Relaxed structures from a DFT study of an adatom of Pt on free-standing monolayer 1T-PtSe2

They can include metastable forms and reference structures, such as a clean host or a free molecule. Learned potentials proposed many of the starting structures, and made any amorphous part.

A slab (Pt26Se50, charge -1, net moment 1 μB), relaxed in r2SCAN+rVV10:
76
Lattice="18.4222 0 0 -9.2111 15.9541 0 0 0 19" pbc="T T F"
Se 9.256 13.688 7.748
Se 9.205 1.076 7.821
Se 12.882 1.088 7.81
Se 16.543 1.176 7.84
Se 7.363 4.243 7.841
Se 11.052 4.253 7.832
Se 5.532 7.42 7.806
Se 9.213 7.427 7.816
Se 12.881 7.437 7.808
Se -3.688 10.649 7.848
Se -0.006 10.636 7.822
Se 3.683 10.623 7.788
Se 7.37 10.584 7.773
Se 11.053 10.666 7.839
Se 1.834 13.836 7.797
Se 5.54 13.841 7.776
Se 5.493 1.071 7.893
Se 3.671 4.212 7.891
Se 14.764 4.238 7.864
Se -1.836 7.44 7.857
Se 1.829 7.428 7.851
Se -5.535 13.847 7.942
Se -1.861 13.828 7.853
Se 1.845 1.06 7.975
Se 0.001 4.244 7.965
Pt 9.14 15.841 8.948
Pt 11.055 0.002 9.134
Pt 14.741 0.013 9.121
Pt 1.845 9.578 9.14
Pt 5.525 9.56 9.117
Pt 9.209 9.567 9.134
Pt 12.894 9.567 9.15
Pt 7.37 12.73 9.086
Pt 0.006 12.766 9.144
Pt 3.692 12.766 9.1
Pt 7.376 0.002 9.172
Pt 5.521 3.186 9.216
Pt 9.209 3.189 9.162
Pt 12.898 3.189 9.165
Pt -0.002 6.398 9.219
Pt 3.687 6.382 9.165
Pt 7.367 6.374 9.152
Pt 11.05 6.378 9.152
Pt 14.729 6.393 9.162
Pt -1.841 9.579 9.164
Pt -3.679 12.76 9.208
Pt 11.051 12.762 9.242
Pt -1.846 3.21 9.289
Pt 1.834 3.223 9.308
Pt -5.5 15.937 9.3
Se 1.864 11.711 10.445
Se 5.522 11.697 10.424
Se 3.694 14.878 10.436
Se 7.394 14.869 10.379
Se 7.385 2.122 10.505
Se 11.054 2.118 10.475
Se 14.709 2.098 10.514
Se 5.53 5.334 10.498
Se 9.21 5.318 10.483
Se 12.892 5.323 10.483
Se 1.874 5.393 10.549
Se -3.69 8.518 10.484
Se 0.008 8.549 10.498
Se 3.69 8.524 10.464
Se 7.364 8.511 10.453
Se 11.049 8.509 10.469
Se -5.509 11.654 10.529
Se -1.814 11.696 10.495
Se 9.168 11.681 10.473
Se -3.61 14.881 10.548
Se 0.02 14.886 10.473
Se 3.679 2.125 10.601
Se -1.879 5.39 10.556
Se -6.935 14.63 10.937
Se -0.011 2.691 10.977
Pt 0.809 0.511 11.252

A slab (Pt26Se50, charge -1, net moment 1 μB), relaxed in r2SCAN+rVV10:
76
Lattice="18.4222 0 0 -9.2111 15.9541 0 0 0 19" pbc="T T F"
Se 16.513 1.049 7.647
Se 12.854 1.068 7.638
Se 14.641 4.306 7.585
Se 9.188 1.089 7.681
Se 10.99 4.287 7.668
Se -1.831 7.428 7.692
Se 12.851 7.45 7.666
Se 0.012 10.62 7.723
Se 1.846 13.813 7.702
Se 5.471 1.071 7.818
Se 0.054 4.198 7.782
Se 3.672 4.23 7.837
Se 7.329 4.276 7.758
Se 1.856 7.427 7.761
Se 5.519 7.458 7.789
Se 9.172 7.491 7.765
Se -3.691 10.643 7.752
Se 3.699 10.628 7.759
Se 7.386 10.689 7.839
Se 11.01 10.701 7.816
Se -1.858 13.814 7.75
Se 5.564 13.804 7.769
Se -5.536 13.813 7.932
Se 1.842 1.01 8
Se 9.298 13.921 8.036
Pt 11.037 0.006 8.998
Pt 14.686 0.013 9.01
Pt 9.189 3.2 9.036
Pt 12.859 3.207 8.953
Pt 16.532 3.17 8.977
Pt 11.03 6.393 9.028
Pt 14.712 6.378 8.974
Pt -1.835 9.549 9.037
Pt 0.011 12.751 9.044
Pt 7.384 -0.002 9.059
Pt 5.52 3.188 9.147
Pt -0.007 6.358 9.056
Pt 3.681 6.384 9.118
Pt 7.355 6.393 9.102
Pt 1.844 9.563 9.069
Pt 5.527 9.59 9.116
Pt 9.203 9.595 9.146
Pt 12.894 9.558 9.055
Pt -3.649 12.733 9.14
Pt 3.684 12.766 9.062
Pt 18.264 0.171 9.186
Pt 1.86 3.189 9.212
Pt 7.381 12.808 9.19
Pt -7.326 12.733 9.3
Pt -5.467 15.899 9.291
Se 11.052 2.132 10.314
Se 14.678 2.156 10.283
Se -1.897 5.288 10.305
Se 12.882 5.311 10.3
Se -3.675 8.464 10.344
Se 7.396 2.111 10.406
Se 5.529 5.328 10.449
Se 9.214 5.315 10.382
Se 1.825 5.361 10.448
Se -0.01 8.49 10.371
Se 3.674 8.521 10.422
Se 7.358 8.512 10.449
Se 11.071 8.491 10.396
Se -1.785 11.653 10.396
Se 1.841 11.7 10.378
Se 5.497 11.719 10.436
Se 0.024 14.887 10.353
Se 3.646 14.912 10.351
Se -5.436 11.591 10.495
Se 9.193 11.691 10.544
Se -3.543 14.86 10.478
Se 7.257 14.978 10.462
Se 3.7 2.118 10.552
Se -0.007 2.281 10.639
Se -6.675 14.47 11.039
Pt 1.088 0.255 11.415

A slab (Pt26Se50, charge -1, net moment 1 μB), relaxed in r2SCAN+rVV10:
76
Lattice="18.4222 0 0 -9.2111 15.9541 0 0 0 19" pbc="T T F"
Se 16.504 1.045 7.639
Se 12.847 1.063 7.633
Se 14.641 4.297 7.587
Se 9.18 1.082 7.68
Se 10.986 4.28 7.666
Se -1.836 7.421 7.692
Se 12.848 7.444 7.666
Se 0.005 10.613 7.721
Se 1.838 13.807 7.697
Se 5.463 1.064 7.82
Se 0.049 4.191 7.781
Se 3.668 4.223 7.836
Se 7.323 4.268 7.755
Se 1.85 7.419 7.758
Se 5.514 7.451 7.784
Se 9.169 7.485 7.761
Se -3.696 10.637 7.753
Se 3.693 10.621 7.753
Se 7.382 10.682 7.833
Se 11.007 10.696 7.816
Se -1.865 13.807 7.751
Se 5.558 13.796 7.761
Se -5.541 13.807 7.935
Se 1.837 1.003 8
Se 9.294 13.915 8.033
Pt 11.03 -0.001 8.994
Pt 14.679 0.006 9.003
Pt 9.184 3.193 9.034
Pt 12.855 3.199 8.951
Pt 16.528 3.161 8.977
Pt 11.025 6.386 9.026
Pt 14.708 6.371 8.975
Pt -1.84 9.542 9.037
Pt 0.005 12.744 9.042
Pt 5.515 3.182 9.147
Pt -0.011 6.351 9.055
Pt 3.677 6.378 9.114
Pt 7.35 6.387 9.098
Pt 1.839 9.556 9.064
Pt 5.522 9.583 9.109
Pt 9.198 9.589 9.142
Pt 12.89 9.551 9.056
Pt -3.655 12.726 9.142
Pt 3.678 12.759 9.054
Pt -1.833 15.946 9.059
Pt 18.256 0.166 9.181
Pt 1.856 3.183 9.211
Pt 7.375 12.801 9.183
Pt -7.332 12.727 9.301
Pt -5.473 15.893 9.293
Se 11.047 2.125 10.31
Se 14.673 2.147 10.28
Se -1.9 5.28 10.306
Se 12.877 5.304 10.299
Se -3.68 8.457 10.344
Se 3.641 14.904 10.344
Se 7.392 2.105 10.405
Se 5.525 5.323 10.446
Se 9.209 5.308 10.379
Se 1.821 5.355 10.447
Se -0.014 8.483 10.369
Se 3.67 8.516 10.417
Se 7.353 8.505 10.443
Se 11.065 8.484 10.395
Se -1.79 11.646 10.397
Se 1.837 11.693 10.373
Se 5.491 11.712 10.428
Se 0.019 14.88 10.351
Se -5.443 11.584 10.496
Se 9.186 11.685 10.541
Se -3.549 14.853 10.48
Se 7.249 14.97 10.455
Se 3.696 2.113 10.552
Se -0.015 2.278 10.638
Se -6.685 14.466 11.04
Pt 1.072 0.248 11.413

A slab (Pt26Se50, charge -1, net moment 1 μB), relaxed in HSE06:
76
Lattice="18.4601 0 0 -9.23 15.9869 0 0 0 19" pbc="T T F"
Se 9.259 13.704 7.736
Se 9.229 1.078 7.835
Se 12.918 1.09 7.834
Se 7.382 4.248 7.85
Se 11.082 4.26 7.849
Se 5.545 7.432 7.807
Se 9.237 7.44 7.822
Se 12.91 7.455 7.824
Se 3.687 10.644 7.793
Se 7.382 10.597 7.772
Se -0.01 10.659 7.83
Se 11.075 10.694 7.849
Se 1.836 13.866 7.808
Se 5.544 13.871 7.787
Se 5.51 1.073 7.903
Se 16.595 1.173 7.888
Se 3.68 4.22 7.896
Se 14.797 4.244 7.89
Se 1.83 7.442 7.858
Se -1.842 7.456 7.872
Se -3.698 10.674 7.858
Se -5.549 13.882 7.949
Se -1.865 13.858 7.863
Se 1.845 1.058 8.009
Se -0.002 4.253 7.984
Pt 9.177 15.839 8.986
Pt 11.08 0.002 9.127
Pt 14.775 0.007 9.124
Pt 3.695 6.395 9.146
Pt 7.384 6.386 9.133
Pt 11.075 6.392 9.144
Pt 1.846 9.597 9.125
Pt 5.533 9.575 9.097
Pt 9.226 9.585 9.115
Pt 12.917 9.593 9.14
Pt 7.376 12.746 9.064
Pt 0.003 12.793 9.131
Pt 3.696 12.79 9.087
Pt 7.393 0.002 9.161
Pt 5.536 3.194 9.2
Pt 9.232 3.195 9.153
Pt 12.927 3.194 9.167
Pt -3.701 6.408 9.159
Pt -0.003 6.414 9.211
Pt -1.847 9.601 9.152
Pt -3.69 12.79 9.194
Pt 11.066 12.791 9.219
Pt -1.849 3.224 9.296
Pt 1.84 3.236 9.302
Pt -5.506 15.975 9.29
Se 11.077 2.12 10.449
Se 9.228 5.33 10.45
Se 3.695 8.54 10.425
Se 7.377 8.527 10.411
Se 11.069 8.529 10.435
Se 1.864 11.732 10.41
Se 5.528 11.712 10.386
Se 9.182 11.702 10.428
Se 0.02 14.916 10.441
Se 3.698 14.902 10.408
Se 7.398 14.867 10.354
Se 7.403 2.127 10.472
Se 14.741 2.1 10.496
Se 5.543 5.349 10.459
Se 12.918 5.337 10.46
Se -1.88 5.406 10.532
Se 1.88 5.407 10.515
Se -3.701 8.542 10.452
Se 0.007 8.571 10.465
Se -5.533 11.693 10.49
Se -1.822 11.722 10.46
Se -3.619 14.911 10.515
Se 3.699 2.138 10.563
Se -6.964 14.681 10.891
Se -0.002 2.728 10.959
Pt 0.822 0.556 11.264

A slab (Pt26Se50, charge -2), relaxed in r2SCAN+rVV10:
76
Lattice="18.4222 0 0 -9.2111 15.9541 0 0 0 19" pbc="T T F"
Se 1.88 1.087 7.893
Se 12.823 1.143 7.915
Se 16.462 1.389 7.886
Se 7.401 10.536 7.915
Se 3.71 10.63 7.921
Se 9.433 13.564 7.886
Se 1.848 13.854 7.921
Se 5.604 13.873 7.887
Se 5.474 1.05 8.014
Se 9.175 1.079 7.974
Se 3.645 4.217 8.014
Se 7.337 4.237 8.001
Se 11.004 4.275 7.999
Se 14.698 4.328 8.018
Se 1.83 7.438 8.004
Se 5.521 7.408 7.974
Se 9.203 7.393 7.999
Se 12.876 7.435 8.021
Se 0.004 10.64 7.984
Se 11.096 10.566 8.018
Se -1.856 13.822 8.004
Se -0.046 4.293 8.091
Se -1.845 7.46 8.058
Se -3.674 10.628 8.058
Se -5.517 13.77 8.09
Pt 9.04 15.856 8.491
Pt 14.744 0.092 9.189
Pt 7.451 12.724 9.189
Pt 3.734 12.793 9.205
Pt 11.051 0.016 9.266
Pt 5.478 3.164 9.343
Pt 9.176 3.185 9.325
Pt 12.869 3.214 9.314
Pt 3.671 6.369 9.317
Pt 7.345 6.356 9.325
Pt 11.036 6.373 9.349
Pt 9.217 9.54 9.314
Pt 1.869 9.593 9.288
Pt 5.538 9.564 9.266
Pt 0.03 12.778 9.288
Pt -1.861 15.951 9.317
Pt 1.778 3.18 9.368
Pt -1.894 3.3 9.433
Pt -3.697 6.42 9.378
Pt 0.002 6.417 9.388
Pt -5.501 9.544 9.378
Pt -1.815 9.59 9.364
Pt -7.301 12.665 9.432
Pt -3.654 12.749 9.388
Pt -5.57 15.906 9.368
Se 7.569 15.008 10.257
Se 5.563 11.735 10.527
Se 3.732 14.906 10.527
Se 11.036 2.117 10.624
Se 14.691 2.134 10.633
Se 3.698 8.527 10.615
Se 7.351 8.501 10.624
Se 1.909 11.74 10.572
Se 9.193 11.657 10.632
Se 0.021 14.895 10.615
Se 3.593 2.076 10.672
Se 7.339 2.111 10.651
Se 1.856 5.341 10.681
Se 5.496 5.302 10.651
Se 9.183 5.303 10.663
Se 12.883 5.324 10.679
Se -3.647 8.532 10.718
Se 11.051 8.496 10.679
Se 0.052 8.567 10.676
Se -1.767 11.718 10.676
Se -3.659 14.893 10.68
Se -1.86 5.451 10.773
Se -5.421 11.62 10.772
Se -0.06 2.561 11.009
Se -7.024 14.624 11.009
Pt 0.477 0.276 11.114

A slab (Pt26Se50, charge -2, net moment 2 μB), relaxed in r2SCAN+rVV10:
76
Lattice="18.4222 0 0 -9.2111 15.9541 0 0 0 19" pbc="T T F"
Se 16.37 1.185 7.557
Se 12.816 1.092 7.686
Se 10.981 4.296 7.738
Se 14.673 4.31 7.686
Se 9.183 1.08 7.76
Se 0.026 4.22 7.793
Se 3.713 4.256 7.815
Se 7.342 4.267 7.811
Se -1.839 7.445 7.769
Se 1.852 7.432 7.796
Se 5.523 7.448 7.816
Se 9.187 7.464 7.812
Se 12.867 7.462 7.761
Se 0.011 10.63 7.788
Se 3.702 10.635 7.796
Se 7.383 10.613 7.817
Se -3.682 10.651 7.836
Se -1.854 13.818 7.836
Se 1.844 13.824 7.769
Se 5.57 13.822 7.793
Se 1.919 1.002 7.894
Se 5.501 1.058 7.857
Se 11.045 10.661 7.857
Se 9.304 13.793 7.895
Se -5.516 13.821 7.97
Pt 18.284 0.082 8.887
Pt 14.691 0.046 9.027
Pt 12.865 3.209 9.028
Pt 16.517 3.208 9.027
Pt 11.038 0.01 9.072
Pt 9.195 3.198 9.102
Pt -0.001 6.362 9.1
Pt 3.678 6.372 9.141
Pt 7.356 6.39 9.142
Pt 11.039 6.393 9.103
Pt 14.722 6.39 9.072
Pt -5.518 9.563 9.142
Pt -1.826 9.56 9.119
Pt 1.854 9.566 9.113
Pt 5.533 9.584 9.142
Pt 0.019 12.756 9.119
Pt 3.701 12.774 9.1
Pt -1.83 15.952 9.141
Pt 1.861 3.167 9.158
Pt 5.511 3.184 9.17
Pt 9.21 9.59 9.171
Pt -3.651 12.745 9.216
Pt 7.4 12.761 9.16
Pt -7.324 12.748 9.308
Pt -5.491 15.923 9.307
Se -0.088 2.071 10.39
Se 11.054 2.133 10.388
Se 14.701 2.148 10.352
Se -1.861 5.303 10.396
Se 9.211 5.318 10.439
Se 12.892 5.315 10.388
Se -3.663 8.489 10.444
Se 0.011 8.49 10.429
Se 1.864 11.7 10.429
Se 0.027 14.882 10.444
Se 3.687 14.915 10.397
Se 7.375 14.997 10.39
Se 3.674 2.137 10.539
Se 7.386 2.122 10.463
Se 1.822 5.317 10.457
Se 5.518 5.322 10.474
Se 3.681 8.512 10.457
Se 7.361 8.515 10.475
Se 11.067 8.497 10.464
Se -1.78 11.664 10.478
Se 5.518 11.719 10.458
Se 9.198 11.705 10.54
Se -5.455 11.621 10.557
Se -3.58 14.869 10.556
Se -6.839 14.584 10.997
Pt -8.793 15.713 11.443

A slab (Pt26Se50, charge -2), relaxed in HSE06:
76
Lattice="18.4601 0 0 -9.23 15.9869 0 0 0 19" pbc="T T F"
Se 1.893 1.092 7.9
Se 12.846 1.149 7.923
Se 16.489 1.388 7.892
Se 3.716 10.647 7.923
Se 7.418 10.551 7.923
Se 9.447 13.586 7.891
Se 1.848 13.882 7.923
Se 5.608 13.896 7.887
Se 5.493 1.055 8.012
Se 9.197 1.084 7.979
Se 3.659 4.229 8.012
Se 7.357 4.248 8.009
Se 11.032 4.286 8.014
Se 14.731 4.332 8.035
Se 1.833 7.449 8.007
Se 5.537 7.423 7.98
Se 9.227 7.412 8.015
Se 12.903 7.45 8.038
Se 11.117 10.593 8.035
Se 0.001 10.658 7.986
Se -1.861 13.85 8.007
Se -0.047 4.298 8.097
Se -1.851 7.472 8.067
Se -3.684 10.647 8.067
Se -5.53 13.798 8.096
Pt 9.057 15.887 8.49
Pt 11.07 0.015 9.249
Pt 14.768 0.086 9.166
Pt 5.548 9.58 9.249
Pt 7.459 12.748 9.166
Pt 3.737 12.816 9.184
Pt 1.789 3.19 9.346
Pt 5.494 3.172 9.321
Pt 9.198 3.192 9.312
Pt 12.896 3.22 9.306
Pt 3.68 6.381 9.298
Pt 7.363 6.371 9.313
Pt 11.061 6.387 9.344
Pt -1.82 9.607 9.349
Pt 1.871 9.609 9.268
Pt 9.236 9.56 9.306
Pt 0.028 12.802 9.268
Pt -5.571 15.94 9.346
Pt -1.863 15.984 9.297
Pt -1.893 3.301 9.421
Pt -3.703 6.431 9.371
Pt 0.001 6.425 9.371
Pt -5.513 9.565 9.37
Pt -7.317 12.698 9.421
Pt -3.664 12.775 9.371
Se 7.572 15.03 10.193
Se 1.91 11.76 10.528
Se 5.568 11.755 10.486
Se 3.734 14.931 10.486
Se 3.613 2.085 10.623
Se 7.355 2.114 10.612
Se 11.058 2.118 10.59
Se 14.722 2.13 10.595
Se 1.86 5.345 10.638
Se 5.508 5.313 10.612
Se 9.202 5.313 10.632
Se 3.701 8.542 10.575
Se 7.363 8.519 10.59
Se 0.052 8.582 10.636
Se -1.771 11.741 10.636
Se 9.206 11.687 10.595
Se -3.669 14.925 10.639
Se 0.018 14.921 10.575
Se 12.911 5.334 10.652
Se -1.859 5.454 10.737
Se -3.653 8.55 10.687
Se 11.074 8.516 10.652
Se -5.436 11.65 10.737
Se -0.045 2.567 10.968
Se -7.024 14.662 10.97
Pt 0.5 0.285 11.113

A slab (Pt26Se50, charge -2, net moment 2 μB), relaxed in HSE06:
76
Lattice="18.4601 0 0 -9.23 15.9869 0 0 0 19" pbc="T T F"
Se 16.383 1.2 7.56
Se 12.841 1.093 7.707
Se 14.704 4.32 7.707
Se 9.204 1.082 7.778
Se 0.022 4.232 7.804
Se 3.729 4.269 7.819
Se 7.363 4.276 7.825
Se 11.005 4.305 7.756
Se 1.856 7.448 7.804
Se -1.845 7.461 7.781
Se 5.538 7.462 7.825
Se 9.21 7.475 7.826
Se 12.895 7.475 7.779
Se 7.399 10.626 7.821
Se -3.69 10.672 7.847
Se 0.009 10.653 7.797
Se 3.709 10.656 7.804
Se -1.857 13.846 7.847
Se 1.846 13.854 7.781
Se 5.576 13.852 7.803
Se 1.929 1.003 7.904
Se 5.514 1.061 7.867
Se 11.069 10.682 7.869
Se 9.326 13.816 7.904
Se -5.525 13.848 7.976
Pt 18.332 0.075 8.884
Pt 14.718 0.047 9.017
Pt 12.892 3.215 9.025
Pt 16.548 3.217 9.018
Pt 11.06 0.008 9.068
Pt 1.866 3.175 9.139
Pt 9.215 3.205 9.098
Pt 0 6.377 9.088
Pt 3.687 6.386 9.126
Pt 7.373 6.402 9.132
Pt 11.063 6.405 9.099
Pt 14.753 6.403 9.069
Pt -5.529 9.583 9.134
Pt -1.831 9.58 9.108
Pt 1.857 9.586 9.099
Pt 5.544 9.602 9.127
Pt 0.018 12.782 9.108
Pt 3.707 12.799 9.088
Pt 7.414 12.786 9.14
Pt -1.834 15.984 9.132
Pt 5.525 3.192 9.157
Pt 9.229 9.608 9.159
Pt -3.66 12.771 9.204
Pt -7.335 12.769 9.292
Pt -5.495 15.955 9.291
Se -0.09 2.072 10.339
Se 14.734 2.151 10.322
Se 7.39 15.031 10.34
Se 7.4 2.125 10.434
Se 11.077 2.136 10.363
Se -1.863 5.32 10.369
Se 1.828 5.33 10.419
Se 5.529 5.334 10.439
Se 9.23 5.329 10.412
Se 12.919 5.325 10.363
Se -3.67 8.51 10.414
Se 0.012 8.51 10.396
Se 3.687 8.53 10.422
Se 7.375 8.533 10.441
Se 11.09 8.516 10.435
Se -1.784 11.688 10.446
Se 1.866 11.722 10.396
Se 5.529 11.74 10.42
Se 0.024 14.91 10.414
Se 3.691 14.941 10.368
Se 3.685 2.144 10.497
Se -5.468 11.647 10.524
Se 9.216 11.727 10.498
Se -3.59 14.899 10.523
Se -6.845 14.611 10.951
Pt -8.797 15.738 11.44

A slab (Pt26Se50, charge +2), relaxed in HSE06:
76
Lattice="18.4601 0 0 -9.23 15.9869 0 0 0 19" pbc="T T F"
Se 16.643 1.114 7.496
Se 11.05 4.238 7.496
Se 0.02 4.294 7.526
Se 14.751 4.287 7.463
Se -1.835 7.493 7.527
Se 9.205 7.47 7.536
Se 12.907 7.471 7.494
Se 5.448 1.017 7.646
Se 9.226 1.025 7.578
Se 12.98 1.025 7.571
Se 3.666 4.245 7.587
Se 7.344 4.228 7.556
Se 1.856 7.489 7.569
Se 5.528 7.47 7.57
Se -3.685 10.682 7.574
Se 0.02 10.68 7.587
Se 3.715 10.684 7.616
Se 11.056 10.694 7.607
Se -1.855 13.848 7.607
Se 1.891 13.847 7.601
Se 1.779 1.023 7.687
Se 7.394 10.7 7.65
Se -5.571 13.845 7.677
Se 5.631 13.846 7.662
Se 9.251 13.866 7.746
Pt 9.219 3.182 8.84
Pt 12.917 3.204 8.791
Pt -1.868 3.252 8.788
Pt -3.7 6.409 8.794
Pt 0 6.42 8.845
Pt 7.374 6.376 8.849
Pt 11.066 6.379 8.8
Pt 12.926 9.569 8.845
Pt 11.111 0.005 8.877
Pt 14.84 0.052 8.878
Pt 18.315 0.08 8.934
Pt 1.818 3.209 8.894
Pt 5.509 3.182 8.897
Pt 3.686 6.396 8.873
Pt -1.837 9.603 8.865
Pt 1.859 9.607 8.893
Pt 5.546 9.581 8.908
Pt 9.235 9.562 8.895
Pt -3.686 12.777 8.929
Pt 0.02 12.8 8.897
Pt 3.734 12.799 8.933
Pt -1.86 15.982 8.902
Pt 7.422 12.749 9.043
Pt 11.104 12.732 9.029
Pt -5.607 15.972 9.013
Se 11.091 2.159 10.145
Se 14.777 2.194 10.132
Se -1.87 5.348 10.11
Se 9.235 5.312 10.127
Se 12.916 5.32 10.084
Se -3.692 8.504 10.131
Se 11.092 8.472 10.143
Se 7.384 2.14 10.186
Se -0.087 2.203 10.197
Se 3.65 2.161 10.248
Se 1.828 5.345 10.168
Se 5.537 5.32 10.17
Se 0 8.53 10.17
Se 3.696 8.512 10.189
Se 7.394 8.479 10.185
Se -5.481 11.625 10.238
Se -1.821 11.719 10.198
Se 1.865 11.74 10.205
Se 0.025 14.95 10.18
Se 3.769 14.966 10.201
Se 9.258 11.633 10.307
Se 5.532 11.678 10.271
Se -3.686 14.912 10.251
Se 7.4 14.808 10.447
Se -7.033 14.624 10.586
Pt 9.447 15.308 11.537

A slab (Pt26Se50, charge +1, net moment 1 μB), relaxed in HSE06:
76
Lattice="18.4601 0 0 -9.23 15.9869 0 0 0 19" pbc="T T F"
Se 11.044 4.257 7.546
Se 14.751 4.28 7.518
Se 12.904 7.464 7.548
Se 12.961 1.043 7.586
Se 9.221 1.052 7.591
Se 16.622 1.097 7.564
Se 7.342 4.246 7.617
Se 0.026 4.265 7.606
Se -1.832 7.474 7.576
Se 1.859 7.469 7.624
Se 5.53 7.465 7.635
Se 9.204 7.478 7.606
Se -3.682 10.674 7.622
Se 0.02 10.664 7.621
Se -1.851 13.844 7.638
Se 1.878 13.844 7.617
Se 5.458 1.037 7.688
Se 3.666 4.235 7.665
Se 3.714 10.67 7.654
Se 7.397 10.695 7.705
Se 11.055 10.694 7.667
Se 5.605 13.845 7.693
Se 1.796 0.995 7.803
Se -5.546 13.848 7.753
Se 9.274 13.872 7.835
Pt 12.909 3.207 8.835
Pt 14.76 6.401 8.847
Pt 11.093 0.007 8.889
Pt 14.788 0.045 8.92
Pt 9.218 3.192 8.886
Pt 16.587 3.238 8.857
Pt 0.002 6.403 8.902
Pt 3.688 6.39 8.939
Pt 7.375 6.385 8.92
Pt 11.066 6.387 8.864
Pt -1.832 9.59 8.906
Pt 1.858 9.596 8.933
Pt 12.932 9.567 8.898
Pt 0.021 12.792 8.923
Pt -1.845 15.984 8.925
Pt 18.307 0.075 9.019
Pt 1.824 3.193 8.984
Pt 5.517 3.185 8.963
Pt 5.543 9.584 8.96
Pt 9.234 9.577 8.963
Pt -3.664 12.77 8.98
Pt 3.716 12.796 8.957
Pt -7.33 12.738 9.098
Pt 7.407 12.763 9.071
Pt -5.549 15.961 9.096
Se 12.916 5.32 10.139
Se 7.397 2.131 10.227
Se 11.083 2.149 10.174
Se 14.749 2.188 10.178
Se -1.872 5.343 10.169
Se 1.829 5.345 10.238
Se 5.539 5.325 10.241
Se 9.237 5.316 10.19
Se -3.685 8.499 10.181
Se 0.001 8.522 10.214
Se 3.692 8.516 10.242
Se 11.097 8.484 10.206
Se -1.802 11.703 10.239
Se 1.858 11.732 10.236
Se 0.028 14.941 10.201
Se 3.716 14.96 10.222
Se -0.093 2.207 10.27
Se 3.676 2.154 10.324
Se 7.389 8.495 10.251
Se -5.461 11.614 10.291
Se 5.518 11.694 10.3
Se -3.62 14.907 10.299
Se 9.25 11.667 10.353
Se 7.342 14.864 10.428
Se -6.878 14.578 10.715
Pt 9.512 15.225 11.482

A slab (Pt26Se50, charge +1, net moment 1 μB), relaxed in HSE06:
76
Lattice="18.4601 0 0 -9.23 15.9869 0 0 0 19" pbc="T T F"
Se 9.223 1.062 7.599
Se 12.963 1.058 7.637
Se 7.375 4.256 7.6
Se 11.095 4.273 7.607
Se 5.51 7.441 7.627
Se 9.243 7.493 7.633
Se 3.662 10.641 7.641
Se 7.371 10.646 7.633
Se 1.818 13.841 7.626
Se 5.525 13.851 7.635
Se 5.461 1.023 7.713
Se 16.656 1.065 7.705
Se 0.021 4.224 7.747
Se 3.643 4.228 7.714
Se 14.799 4.267 7.672
Se 1.822 7.44 7.686
Se -1.85 7.459 7.702
Se 12.939 7.487 7.673
Se -0.029 10.647 7.685
Se -3.717 10.696 7.746
Se 11.093 10.701 7.71
Se -1.9 13.83 7.711
Se 9.215 13.848 7.738
Se 1.855 0.973 7.946
Se -5.615 13.912 7.945
Pt 11.078 0.002 8.908
Pt 9.236 3.2 8.898
Pt 12.923 3.196 8.931
Pt 7.385 6.392 8.908
Pt 11.075 6.395 8.931
Pt 5.517 9.571 8.931
Pt 3.665 12.781 8.931
Pt 7.398 0.003 8.961
Pt 14.761 0.002 8.955
Pt 5.547 3.207 8.963
Pt 16.613 3.183 9.016
Pt -0.008 6.385 9.01
Pt 3.681 6.384 8.973
Pt 14.765 6.394 8.991
Pt -1.859 9.591 9.009
Pt 1.829 9.583 8.97
Pt 9.224 9.582 8.953
Pt 12.907 9.601 9.018
Pt -0.014 12.786 8.971
Pt 7.324 12.752 8.964
Pt 1.843 3.18 9.098
Pt 10.996 12.733 9.101
Pt -3.709 12.796 9.096
Pt 9.136 15.952 9.094
Pt 3.755 0.036 9.277
Se 11.068 2.133 10.213
Se 7.419 2.151 10.231
Se 5.569 5.342 10.238
Se 9.227 5.32 10.213
Se 12.894 5.312 10.247
Se 7.375 8.512 10.225
Se 5.483 11.69 10.244
Se 0.028 14.942 10.235
Se 3.679 14.921 10.227
Se 14.738 2.119 10.278
Se -1.865 5.318 10.308
Se 1.847 5.352 10.325
Se -3.712 8.518 10.307
Se -0.007 8.523 10.294
Se 3.69 8.521 10.257
Se 11.047 8.505 10.277
Se -1.825 11.715 10.322
Se 1.841 11.725 10.256
Se -0.038 2.105 10.394
Se 3.77 2.256 10.409
Se -5.579 11.708 10.394
Se 9.104 11.729 10.38
Se 7.334 14.798 10.39
Se -3.543 14.927 10.406
Pt 9.947 14.286 10.955
Se -6.591 15.351 11.401
